Relaxed structures: Ia-3 Mg3P2(110) on F-43m BAs(110)

1 cell of Mg3P2(110) on 6 of BAs(110), with [1-1-1] along [1-1-4]; the film is strained by −2.2% and −2.2% in the plane and +1.4% along its normal. The learned potential PET-MAD placed the film on the substrate, for up to three pairs of terminations. DFT then relaxed up to 6 Å on each side of the interface, with the rest of the substrate held and the rest of the film rigid, and the same atoms of each slab alone.

The interface (84 As, 84 B, 60 Mg and 40 P atoms), relaxed in r2SCAN+rVV10:
268
Lattice="3.3803 9.5609 0 -10.1409 0 0 0 0 57.6" pbc="T T F"
As -6.764 1.116 6.993
As -3.384 1.116 6.993
As -0.003 1.116 6.993
As -6.764 5.897 6.993
As -3.384 5.897 6.993
As -0.003 5.897 6.993
B -8.454 2.119 7.52
B -5.073 2.119 7.52
B -1.693 2.119 7.52
B -5.073 6.899 7.52
B -1.693 6.899 7.52
B 1.687 6.899 7.52
As -8.451 3.611 8.834
As -5.071 3.611 8.834
As -1.69 3.611 8.834
B -6.762 4.776 8.819
B -3.381 4.776 8.819
B -0.001 4.776 8.819
As -5.071 8.392 8.834
As -1.69 8.392 8.834
As 1.69 8.392 8.834
B -3.381 9.556 8.819
B -0.001 9.556 8.819
B 3.379 9.556 8.819
As -6.758 1.188 10.52
As -3.378 1.188 10.52
As 0.003 1.188 10.52
B -8.448 2.383 10.537
B -5.068 2.383 10.537
B -1.688 2.383 10.537
As -6.758 5.969 10.52
As -3.378 5.969 10.52
As 0.003 5.969 10.52
B -5.068 7.164 10.537
B -1.688 7.164 10.537
B 1.693 7.164 10.537
B -6.761 0 12.212
B -3.38 0 12.212
B 0 0 12.212
As -8.451 3.585 12.212
As -5.07 3.585 12.212
As -1.69 3.585 12.212
B -6.761 4.78 12.212
B -3.38 4.78 12.212
B 0 4.78 12.212
As -5.07 8.366 12.212
As -1.69 8.366 12.212
As 1.69 8.366 12.212
As -6.761 1.195 13.903
As -3.38 1.195 13.903
As 0 1.195 13.903
B -8.451 2.39 13.903
B -5.07 2.39 13.903
B -1.69 2.39 13.903
As -6.761 5.976 13.903
As -3.38 5.976 13.903
As 0 5.976 13.903
B -5.07 7.171 13.903
B -1.69 7.171 13.903
B 1.69 7.171 13.903
B -6.761 0 15.593
B -3.38 0 15.593
B 0 0 15.593
As -8.451 3.585 15.593
As -5.07 3.585 15.593
As -1.69 3.585 15.593
B -6.761 4.78 15.593
B -3.38 4.78 15.593
B 0 4.78 15.593
As -5.07 8.366 15.593
As -1.69 8.366 15.593
As 1.69 8.366 15.593
As -6.761 1.195 17.283
As -3.38 1.195 17.283
As 0 1.195 17.283
B -8.451 2.39 17.283
B -5.07 2.39 17.283
B -1.69 2.39 17.283
As -6.761 5.976 17.283
As -3.38 5.976 17.283
As 0 5.976 17.283
B -5.07 7.171 17.283
B -1.69 7.171 17.283
B 1.69 7.171 17.283
B -6.761 0 18.973
B -3.38 0 18.973
B 0 0 18.973
As -8.451 3.585 18.973
As -5.07 3.585 18.973
As -1.69 3.585 18.973
B -6.761 4.78 18.973
B -3.38 4.78 18.973
B 0 4.78 18.973
As -5.07 8.366 18.973
As -1.69 8.366 18.973
As 1.69 8.366 18.973
As -6.761 1.195 20.663
As -3.38 1.195 20.663
As 0 1.195 20.663
B -8.451 2.39 20.663
B -5.07 2.39 20.663
B -1.69 2.39 20.663
As -6.761 5.976 20.663
As -3.38 5.976 20.663
As 0 5.976 20.663
B -5.07 7.171 20.663
B -1.69 7.171 20.663
B 1.69 7.171 20.663
B -6.761 0 22.353
B -3.38 0 22.353
B 0 0 22.353
As -8.451 3.585 22.353
As -5.07 3.585 22.353
As -1.69 3.585 22.353
B -6.761 4.78 22.353
B -3.38 4.78 22.353
B 0 4.78 22.353
As -5.07 8.366 22.353
As -1.69 8.366 22.353
As 1.69 8.366 22.353
As -6.761 1.195 24.044
As -3.38 1.195 24.044
As 0 1.195 24.044
B -8.451 2.39 24.044
B -5.07 2.39 24.044
B -1.69 2.39 24.044
As -6.761 5.976 24.044
As -3.38 5.976 24.044
As 0 5.976 24.044
B -5.07 7.171 24.044
B -1.69 7.171 24.044
B 1.69 7.171 24.044
As -8.459 3.601 25.737
As -5.068 3.596 25.696
As -1.679 3.579 25.728
B -6.749 4.788 25.724
B -0.01 4.782 25.738
As -5.066 8.347 25.737
As -1.717 8.36 25.735
As 1.69 8.377 25.703
B -3.407 9.55 25.708
B -0.004 9.55 25.743
B -3.372 4.772 25.764
B -6.745 9.556 25.763
B -5.105 2.336 27.306
B 1.688 7.099 27.335
As -6.804 1.214 27.351
As -3.355 1.223 27.408
B -1.634 2.38 27.408
B -8.47 2.451 27.445
As -6.734 5.99 27.413
As -0.038 6.001 27.415
B -1.717 7.174 27.444
As 0.035 1.181 27.487
As -3.413 5.921 27.515
B -5.026 7.199 27.452
As 1.728 8.389 28.847
As -5.312 3.479 28.957
As -1.633 8.478 29.045
B -3.286 0.011 29.093
B -6.643 0.17 29.108
As -1.679 3.502 29.133
B -6.826 4.821 29.082
As -8.512 3.695 29.153
B -3.47 4.525 29.238
B -0.002 4.949 29.198
As -4.95 8.329 29.227
B -6.685 9.428 29.2
P -6.127 1.615 30.448
Mg -3.448 1.91 30.682
Mg -5.899 6.011 30.823
P 0.163 6.228 30.863
P -0.055 0.374 31.119
Mg -2.309 7.041 31.058
P -3.59 4.83 31.212
Mg -8.532 2.242 31.259
Mg 0.97 8.774 31.263
Mg -1.174 4.191 31.609
Mg -5.647 8.458 32.841
Mg -5.773 1.131 32.92
Mg 1.379 5.621 32.998
P -3.265 0.835 33.093
P -3.13 8.246 33.196
Mg -0.852 1.223 33.33
P 0.414 3.365 33.329
P -6.381 6.033 33.411
Mg -3.878 5.839 33.494
Mg -0.794 8.235 33.912
Mg -0.795 4.563 35.234
P -6.351 9.525 35.163
P -6.298 1.983 35.33
Mg -3.741 2.031 35.261
Mg -8.743 2.299 35.369
Mg -5.875 4.443 35.416
P 0.42 6.761 35.377
Mg -7.239 7.251 35.479
Mg -3.864 9.115 35.494
P -3.267 4.527 35.563
Mg -0.599 0.808 37.306
P 0.129 3.293 37.31
Mg -0.509 8.191 37.256
P -3.126 1.027 37.527
P -6.506 5.809 37.53
Mg -4 6.077 37.489
Mg 1.128 5.54 37.57
P -2.999 8.323 37.746
Mg -5.652 1.245 37.75
Mg -2.361 3.424 37.803
Mg -9.158 2.492 39.54
Mg -5.763 4.4 39.538
P 0.403 7.098 39.457
Mg -7.166 7.204 39.572
P -10.061 0.073 39.672
P -3.27 4.814 39.676
Mg -2.504 0.02 39.806
Mg -2.045 7.024 39.813
Mg -4.225 9.288 39.772
P -6.653 2.12 39.888
Mg -2.257 3.487 41.547
P -6.667 5.735 41.603
Mg 0.889 5.874 41.598
Mg -5.417 0.916 41.773
P 0.255 3.414 41.821
P -3.128 8.199 41.819
Mg -4.214 5.918 41.864
Mg -0.382 0.955 42.038
P -2.966 1.099 42.036
Mg -7.373 3.345 42.091
P -2.981 4.716 43.751
Mg -7.129 6.816 43.829
Mg -4.206 9.374 43.828
Mg -2.027 7.108 43.861
P -6.361 2.022 43.963
P 0.429 6.761 43.965
Mg -3.867 2.434 44.101
Mg -0.477 4.343 44.098
Mg 0.913 9.191 44.068
P -6.656 9.297 44.183
Mg -7.269 3.41 45.837
Mg -3.98 5.589 45.886
P -3.246 8.068 45.899
Mg -5.628 0.759 46.121
P -3.116 1.014 46.097
Mg -0.611 1.325 46.055
P -6.498 5.812 46.097
P 0.388 3.559 46.313
Mg 1.114 6.012 46.32
Mg -5.754 8.217 46.373
P -6.347 2.336 48
Mg -3.788 2.392 48.147
Mg -2.345 7.219 48.101
Mg 0.984 9.18 48.125
P -3.234 4.802 48.21
P -10.044 0.074 48.289
Mg -5.845 4.832 48.402
Mg -8.79 2.298 48.457
Mg -0.784 4.441 48.452
P 0.206 6.846 48.541
Mg -5.607 8.073 49.886
Mg -5.875 0.93 49.958
P -3.373 0.95 50.231
Mg -1.021 1.487 50.224
Mg 1.609 5.41 50.188
P -3.124 8.148 50.409
P 0.325 3.408 50.466
Mg -3.829 5.741 50.475
Mg -0.67 8.165 50.468
P -6.237 5.848 50.669

The strained slab of Ia-3 Mg3P2(110) alone (60 Mg and 40 P atoms), relaxed in r2SCAN+rVV10:
100
Lattice="3.3803 9.5609 0 -10.1409 0 0 0 0 33.6" pbc="T T F"
P -6.301 2.218 6.83
P -3.431 4.899 7.102
P -6.607 9.56 7.064
Mg -3.896 2.471 7.247
Mg -2.449 7.193 7.169
Mg 1.258 8.864 7.249
P 0.016 6.785 7.303
Mg -8.624 1.975 7.406
Mg -5.952 4.543 7.511
Mg -1.062 4.564 7.625
P -3.263 0.855 9.045
Mg -5.898 1.079 9.046
Mg -5.693 8.259 8.952
Mg -0.776 1.09 9.242
Mg 1.31 5.707 9.242
P 0.334 3.374 9.279
P -3.184 8.18 9.334
Mg -3.807 5.708 9.547
P -6.387 5.872 9.556
Mg -0.681 8.032 9.558
P -6.398 9.477 11.242
Mg -3.743 1.958 11.3
Mg -0.829 4.536 11.316
Mg -8.792 2.27 11.382
P -6.332 1.924 11.453
P 0.368 6.765 11.457
Mg -5.878 4.357 11.57
Mg -7.277 7.204 11.61
Mg -3.915 9.082 11.605
P -3.288 4.46 11.667
Mg -0.529 8.153 13.33
Mg -0.62 0.77 13.38
P 0.109 3.255 13.384
P -3.146 0.989 13.601
Mg 1.108 5.502 13.644
P -6.526 5.771 13.604
Mg -4.02 6.039 13.563
Mg -5.672 1.207 13.824
P -3.019 8.285 13.82
Mg -2.381 3.386 13.877
P 0.383 7.06 15.531
Mg -9.178 2.454 15.614
Mg -5.784 4.362 15.612
Mg -7.186 7.166 15.646
P -10.081 0.035 15.745
P -3.291 4.776 15.75
Mg -4.245 9.25 15.846
Mg -2.065 6.985 15.887
Mg 0.856 9.543 15.88
P -6.673 2.082 15.962
Mg -2.277 3.449 17.621
P -6.687 5.697 17.677
Mg 0.868 5.836 17.672
Mg -5.438 0.878 17.846
P 0.234 3.376 17.895
Mg -4.234 5.88 17.938
P -3.148 8.161 17.893
Mg -0.402 0.916 18.112
P -2.986 1.061 18.11
Mg -7.393 3.307 18.165
P -3.001 4.678 19.825
Mg -7.149 6.777 19.903
Mg -2.047 7.07 19.935
Mg -4.226 9.336 19.902
P -6.381 1.984 20.037
P 0.409 6.723 20.038
Mg 0.892 9.153 20.142
Mg -3.887 2.396 20.175
Mg -0.497 4.305 20.172
P -6.676 9.259 20.257
Mg -7.289 3.372 21.911
Mg -4 5.551 21.96
P -3.266 8.03 21.973
Mg -0.631 1.287 22.129
Mg -5.648 0.721 22.195
P -3.136 0.976 22.171
P -6.518 5.774 22.171
P 0.368 3.52 22.387
Mg 1.094 5.974 22.394
Mg -5.774 8.179 22.447
P -6.367 2.297 24.074
Mg -3.808 2.354 24.221
Mg -2.365 7.181 24.175
Mg 0.963 9.142 24.199
P -3.254 4.764 24.284
P -10.064 0.036 24.363
Mg -8.81 2.26 24.531
Mg -0.804 4.402 24.526
Mg -5.865 4.794 24.476
P 0.186 6.808 24.615
Mg -5.895 0.892 26.032
Mg -5.627 8.035 25.96
P -3.393 0.912 26.305
Mg -1.041 1.448 26.298
Mg 1.589 5.372 26.262
P 0.305 3.369 26.54
Mg -3.849 5.703 26.549
P -3.144 8.11 26.483
Mg -0.69 8.127 26.542
P -6.257 5.81 26.743

The interface (84 As, 84 B, 60 Mg and 40 P atoms), relaxed in r2SCAN+rVV10:
268
Lattice="3.3803 9.5609 0 -10.1409 0 0 0 0 57.6" pbc="T T F"
As -6.764 1.116 6.956
As -3.384 1.116 6.956
As -0.003 1.116 6.956
As -6.764 5.897 6.956
As -3.384 5.897 6.956
As -0.003 5.897 6.956
B -8.454 2.119 7.483
B -5.073 2.119 7.483
B -1.693 2.119 7.483
B -5.073 6.899 7.483
B -1.693 6.899 7.483
B 1.687 6.899 7.483
As -8.451 3.611 8.797
As -5.071 3.611 8.797
As -1.69 3.611 8.797
B -6.762 4.776 8.782
B -3.381 4.776 8.782
B -0.001 4.776 8.782
As -5.071 8.392 8.797
As -1.69 8.392 8.797
As 1.69 8.392 8.797
B -3.381 9.556 8.782
B -0.001 9.556 8.782
B 3.379 9.556 8.782
As -6.758 1.188 10.483
As -3.378 1.188 10.483
As 0.003 1.188 10.483
B -8.448 2.383 10.5
B -5.068 2.383 10.5
B -1.688 2.383 10.5
As -6.758 5.969 10.483
As -3.378 5.969 10.483
As 0.003 5.969 10.483
B -5.068 7.164 10.5
B -1.688 7.164 10.5
B 1.693 7.164 10.5
B -6.761 0 12.175
B -3.38 0 12.175
B 0 0 12.175
As -8.451 3.585 12.175
As -5.07 3.585 12.175
As -1.69 3.585 12.175
B -6.761 4.78 12.175
B -3.38 4.78 12.175
B 0 4.78 12.175
As -5.07 8.366 12.175
As -1.69 8.366 12.175
As 1.69 8.366 12.175
As -6.761 1.195 13.866
As -3.38 1.195 13.866
As 0 1.195 13.866
B -8.451 2.39 13.866
B -5.07 2.39 13.866
B -1.69 2.39 13.866
As -6.761 5.976 13.866
As -3.38 5.976 13.866
As 0 5.976 13.866
B -5.07 7.171 13.866
B -1.69 7.171 13.866
B 1.69 7.171 13.866
B -6.761 0 15.556
B -3.38 0 15.556
B 0 0 15.556
As -8.451 3.585 15.556
As -5.07 3.585 15.556
As -1.69 3.585 15.556
B -6.761 4.78 15.556
B -3.38 4.78 15.556
B 0 4.78 15.556
As -5.07 8.366 15.556
As -1.69 8.366 15.556
As 1.69 8.366 15.556
As -6.761 1.195 17.246
As -3.38 1.195 17.246
As 0 1.195 17.246
B -8.451 2.39 17.246
B -5.07 2.39 17.246
B -1.69 2.39 17.246
As -6.761 5.976 17.246
As -3.38 5.976 17.246
As 0 5.976 17.246
B -5.07 7.171 17.246
B -1.69 7.171 17.246
B 1.69 7.171 17.246
B -6.761 0 18.936
B -3.38 0 18.936
B 0 0 18.936
As -8.451 3.585 18.936
As -5.07 3.585 18.936
As -1.69 3.585 18.936
B -6.761 4.78 18.936
B -3.38 4.78 18.936
B 0 4.78 18.936
As -5.07 8.366 18.936
As -1.69 8.366 18.936
As 1.69 8.366 18.936
As -6.761 1.195 20.626
As -3.38 1.195 20.626
As 0 1.195 20.626
B -8.451 2.39 20.626
B -5.07 2.39 20.626
B -1.69 2.39 20.626
As -6.761 5.976 20.626
As -3.38 5.976 20.626
As 0 5.976 20.626
B -5.07 7.171 20.626
B -1.69 7.171 20.626
B 1.69 7.171 20.626
B -6.761 0 22.316
B -3.38 0 22.316
B 0 0 22.316
As -8.451 3.585 22.316
As -5.07 3.585 22.316
As -1.69 3.585 22.316
B -6.761 4.78 22.316
B -3.38 4.78 22.316
B 0 4.78 22.316
As -5.07 8.366 22.316
As -1.69 8.366 22.316
As 1.69 8.366 22.316
As -6.761 1.195 24.006
As -3.38 1.195 24.006
As 0 1.195 24.006
B -8.451 2.39 24.006
B -5.07 2.39 24.006
B -1.69 2.39 24.006
As -6.761 5.976 24.006
As -3.38 5.976 24.006
As 0 5.976 24.006
B -5.07 7.171 24.006
B -1.69 7.171 24.006
B 1.69 7.171 24.006
B -3.383 0.012 25.71
As -8.461 3.587 25.698
As -5.07 3.589 25.709
As -1.672 3.57 25.692
B -6.763 4.779 25.675
B -3.359 4.761 25.725
B -0.008 4.781 25.675
As -5.054 8.356 25.68
As -1.702 8.372 25.704
As 1.691 8.383 25.684
B -6.743 9.555 25.722
B -3.387 9.552 25.658
B -1.645 2.368 27.348
As -6.75 5.989 27.341
B -5.026 7.108 27.294
B 1.692 7.172 27.345
As -6.787 1.231 27.354
As -3.357 1.224 27.407
B -8.476 2.406 27.396
B -5.076 2.369 27.406
As -0.023 6.037 27.365
B -1.723 7.184 27.393
As 0.016 1.154 27.463
As -3.371 5.915 27.473
B -3.392 9.287 28.64
B -0.019 4.611 28.748
As -8.414 3.716 29.044
B -6.76 4.912 29.035
As 1.635 8.407 29.005
As -1.624 3.442 29.119
As -5.204 3.631 29.061
As -5.046 8.169 29.077
As -1.63 8.491 29.117
B -3.332 0.175 29.172
B -6.656 9.447 29.205
B -3.322 4.642 29.253
Mg -3.37 2.234 30.796
Mg -6.367 6.356 30.787
P 1.08 6.959 30.786
Mg -7.038 0.135 30.977
P -9.739 0.525 31.082
P -5.954 2.463 31.138
P -3.085 5.152 31.14
Mg -1.476 7.086 31.249
Mg -8.722 2.745 31.322
Mg 1.384 9.408 31.584
Mg -1.564 3.872 32.852
P -2.804 8.545 33.033
P -2.654 1.6 33.244
Mg -3.789 6.185 33.249
Mg 1.481 6.388 33.177
Mg -5.444 8.857 33.23
Mg -5.106 1.198 33.342
Mg -6.566 3.987 33.261
P -6.189 6.436 33.346
P 0.927 3.928 33.435
Mg -1.782 0.25 35.13
P -2.443 5.152 35.111
Mg -1.765 7.66 35.153
Mg -8.461 2.356 35.307
P -5.949 2.623 35.334
Mg -3.427 2.895 35.381
P 0.761 7.427 35.368
P -9.44 0.098 35.573
Mg 0.015 5.003 35.627
Mg -6.855 7.201 35.653
P -2.717 1.333 37.3
Mg -5.291 1.231 37.411
Mg -6.7 4.041 37.378
Mg -3.314 5.944 37.379
P 0.95 3.622 37.513
P -2.402 8.361 37.514
Mg 0.18 8.409 37.648
Mg -4.854 8.715 37.617
Mg -0.27 1.408 37.65
P -5.812 6.325 37.732
Mg -3.207 2.566 39.436
P -5.792 2.708 39.44
Mg -0.057 4.941 39.386
Mg -7.041 7.528 39.619
P -9.333 0.24 39.66
Mg -8.244 2.515 39.7
P -2.571 5.02 39.658
Mg -5.085 5.099 39.934
P 0.649 7.333 39.877
Mg -1.934 7.474 39.881
P 0.67 3.717 41.587
Mg -0.288 1.328 41.702
Mg -5.322 1.635 41.67
Mg -4.872 8.632 41.669
P -2.74 1.68 41.802
P -6.094 6.42 41.807
Mg -1.829 4.099 41.937
Mg 1.556 6.001 41.943
Mg 0.148 8.811 41.902
P -2.426 8.71 42.018
P -9.21 0.368 43.733
Mg -8.479 2.851 43.728
Mg -5.18 5.022 43.677
Mg -1.703 7.144 43.903
P 0.809 7.414 43.949
P -5.949 2.63 43.952
Mg -6.82 7.677 43.994
Mg -6.721 0.236 44.221
Mg -3.417 2.41 44.168
P -2.692 4.894 44.166
Mg 0.033 1.174 45.936
P -6.088 6.097 45.882
Mg 0.048 8.846 45.933
Mg 1.461 6.001 45.971
P 0.998 3.571 46.087
P -2.441 8.407 46.082
Mg -6.551 3.599 46.245
Mg -1.459 3.906 46.159
Mg -3.627 6.174 46.223
P -2.445 1.554 46.296
Mg -6.87 0.116 47.977
Mg -6.628 7.352 47.987
P 0.937 7.517 47.979
P -9.374 0.257 48.196
Mg -3.58 2.728 48.297
P -2.465 5.009 48.255
Mg -1.502 7.341 48.296
P -6.068 2.492 48.492
Mg -8.698 2.712 48.49
Mg -1.739 0.333 48.585
Mg -3.876 6.193 49.9
Mg 1.379 6.176 50.017
Mg -1.284 3.594 50.129
P -2.796 8.418 50.226
Mg -4.915 0.923 50.287
Mg -6.705 4.098 50.3
P -6.246 6.537 50.421
Mg -5.251 8.817 50.353
P -2.647 1.623 50.468
P 1.034 3.856 50.691

The strained slab of Ia-3 Mg3P2(110) alone (60 Mg and 40 P atoms), relaxed in r2SCAN+rVV10:
100
Lattice="3.3803 9.5609 0 -10.1409 0 0 0 0 33.6" pbc="T T F"
P 1.081 7.463 6.817
Mg -6.877 0.242 7.038
P -2.51 5.032 7.031
Mg -6.64 7.359 7.03
P -9.333 0.221 7.088
P -6.191 2.588 7.279
Mg -3.823 3.079 7.278
Mg -1.223 7.043 7.313
Mg -8.69 2.571 7.545
Mg -1.664 0.123 7.625
Mg -3.622 6.064 9.05
P -2.621 8.468 8.957
Mg -1.469 3.93 9.05
Mg 1.465 6.458 9.106
P -2.722 1.693 9.22
P -6.068 6.442 9.309
Mg -5.228 1.248 9.384
Mg -6.602 4.023 9.374
Mg -5.176 8.862 9.409
P 0.973 3.956 9.525
Mg -1.809 0.278 11.142
P -2.448 5.188 11.195
Mg -1.713 7.647 11.187
Mg -8.445 2.378 11.391
P -5.932 2.637 11.425
P 0.819 7.437 11.415
Mg -3.424 2.942 11.463
P -9.443 0.125 11.625
Mg -6.8 7.202 11.648
Mg 0.025 5.041 11.702
P -2.7 1.356 13.348
Mg -6.683 4.064 13.425
Mg -3.296 5.967 13.427
Mg -5.273 1.253 13.459
P 0.967 3.644 13.56
P -2.385 8.384 13.562
Mg -0.253 1.43 13.698
Mg 0.197 8.431 13.695
Mg -4.836 8.737 13.665
P -5.794 6.347 13.78
Mg -0.039 4.963 15.434
Mg -3.19 2.588 15.484
P -5.775 2.73 15.488
P -9.316 0.263 15.708
Mg -8.227 2.537 15.748
P -2.554 5.043 15.705
Mg -7.023 7.55 15.667
P 0.666 7.355 15.925
Mg -1.917 7.497 15.928
Mg -5.068 5.121 15.981
P 0.687 3.74 17.635
Mg -5.305 1.658 17.718
Mg -4.855 8.654 17.716
Mg -0.271 1.35 17.75
P -2.723 1.702 17.849
P -6.076 6.442 17.854
Mg -1.811 4.121 17.985
Mg 1.573 6.023 17.991
Mg 0.165 8.833 17.95
P -2.408 8.733 18.066
Mg -5.163 5.044 19.725
P -9.192 0.391 19.781
Mg -8.462 2.874 19.776
P -5.932 2.652 19.999
Mg -1.686 7.167 19.951
P 0.826 7.436 19.997
Mg -6.803 7.7 20.042
Mg -3.4 2.432 20.216
P -2.675 4.916 20.214
Mg -6.704 0.259 20.269
P -6.071 6.12 21.93
Mg 0.05 1.196 21.984
Mg 1.478 6.024 22.019
Mg 0.065 8.868 21.981
P 1.015 3.593 22.135
P -2.424 8.43 22.13
Mg -1.442 3.929 22.207
P -2.428 1.576 22.344
Mg -6.534 3.622 22.292
Mg -3.61 6.197 22.271
Mg -6.853 0.139 24.024
Mg -6.611 7.374 24.035
P 0.954 7.539 24.027
P -9.357 0.28 24.244
Mg -3.562 2.75 24.345
P -2.448 5.032 24.303
Mg -1.485 7.363 24.343
P -6.051 2.514 24.54
Mg -8.681 2.734 24.538
Mg -1.722 0.356 24.633
Mg -3.859 6.215 25.947
Mg 1.397 6.198 26.064
Mg -1.267 3.617 26.177
Mg -4.898 0.946 26.335
Mg -6.688 4.12 26.348
P -2.778 8.441 26.274
Mg -5.234 8.839 26.401
P -2.63 1.646 26.516
P -6.229 6.56 26.469
P 1.051 3.878 26.739
